Relaxed surfaces of CaMg4Zn (Pmma)

Miller indices refer to the conventional cell with roughly a = 8.5 Å, b = 4.3 Å, c = 7.7 Å. A slab's termination, or an adsorbate's site, needn't be the most stable one. Unless it was free, the lattice is the bulk crystal's, which may come from another functional.

A (211) slab (8 Ca, 32 Mg and 8 Zn atoms), relaxed in PBEsol:
48
Lattice="8.8076 0 0 4.0036 11.4177 0 0 0 25.2258" pbc="T T F"
Zn 8.224 2.023 7.611
Mg 9.781 4.254 7.756
Mg 5.543 1.47 8.192
Ca 2.716 7.372 8.239
Mg 11.965 10.812 8.208
Mg 6.739 4.228 8.253
Mg 8.824 9.872 8.264
Mg 8.111 6.939 8.471
Mg 5.78 9.058 8.628
Ca 2.121 1.114 8.707
Mg 3.744 4.166 9.215
Zn 5.429 6.396 9.164
Zn 10.209 11.111 10.331
Mg 7.877 1.946 10.4
Ca 9.51 5.005 10.968
Mg 9.873 8.433 11.003
Mg 7.479 10.522 11.033
Mg 4.777 1.851 11.172
Mg 6.809 7.538 11.224
Mg 6.149 4.572 11.292
Mg 3.745 6.703 11.397
Ca 4.114 10.149 11.44
Zn 3.404 4.01 12.013
Mg 1.716 1.771 12.106
Mg 9.894 11.004 13.12
Zn 8.206 8.765 13.213
Ca 7.495 2.626 13.786
Mg 7.865 6.072 13.829
Mg 5.461 8.204 13.934
Mg 4.801 5.237 14.002
Mg 6.832 10.924 14.054
Mg 4.131 2.253 14.192
Mg 1.737 4.342 14.223
Ca 10.907 7.77 14.258
Mg 12.541 10.829 14.826
Zn 1.401 1.664 14.894
Mg 7.865 8.609 16.011
Zn 6.181 6.38 16.062
Ca 5.485 0.243 16.519
Mg 5.829 3.717 16.598
Mg 3.498 5.836 16.755
Mg 8.452 1.963 17.018
Mg 2.785 2.903 16.962
Ca 8.894 5.403 16.986
Mg 4.871 8.547 16.973
Mg 6.067 11.305 17.034
Mg 10.636 8.522 17.47
Zn 12.194 10.752 17.615

A (012) slab (8 Ca, 32 Mg and 8 Zn atoms), relaxed in PBEsol:
48
Lattice="8.7103 0 0 0 11.4222 0 0 0 25.9199" pbc="T T F"
Zn 2.178 7.167 7.62
Mg 2.178 4.383 7.681
Ca 2.178 0.971 8.249
Mg 0.518 9.207 8.443
Mg 3.837 9.207 8.443
Mg 4.494 6.149 8.529
Mg 8.572 6.149 8.529
Mg 4.879 3.087 9.042
Mg 8.187 3.087 9.042
Ca 6.533 11.391 9.291
Mg 6.533 7.997 9.766
Zn 6.533 5.086 9.878
Zn 2.178 10.287 10.366
Mg 2.178 7.368 10.461
Ca 2.178 4.046 10.972
Mg 0.51 0.95 11.22
Mg 3.845 0.95 11.22
Mg 0 9.24 11.551
Mg 4.355 9.24 11.551
Mg 4.857 6.109 11.821
Mg 8.208 6.109 11.821
Ca 6.533 2.996 12.074
Zn 6.533 8.175 12.704
Mg 6.533 11.081 12.657
Zn 2.178 2.013 13.215
Mg 2.178 10.529 13.263
Ca 2.178 7.192 13.846
Mg 0.502 4.079 14.099
Mg 3.853 4.079 14.099
Mg 0 0.948 14.369
Mg 4.355 0.948 14.369
Mg 4.865 9.238 14.7
Mg 8.201 9.238 14.7
Ca 6.533 6.142 14.948
Mg 6.533 2.82 15.459
Zn 6.533 11.323 15.553
Zn 2.178 5.102 16.042
Mg 2.178 2.191 16.154
Ca 2.178 10.219 16.629
Mg 0.524 7.101 16.878
Mg 3.831 7.101 16.878
Mg 0.139 4.039 17.391
Mg 4.217 4.039 17.391
Mg 4.873 0.981 17.477
Mg 8.193 0.981 17.477
Ca 6.533 9.216 17.671
Mg 6.533 5.805 18.239
Zn 6.533 3.021 18.3
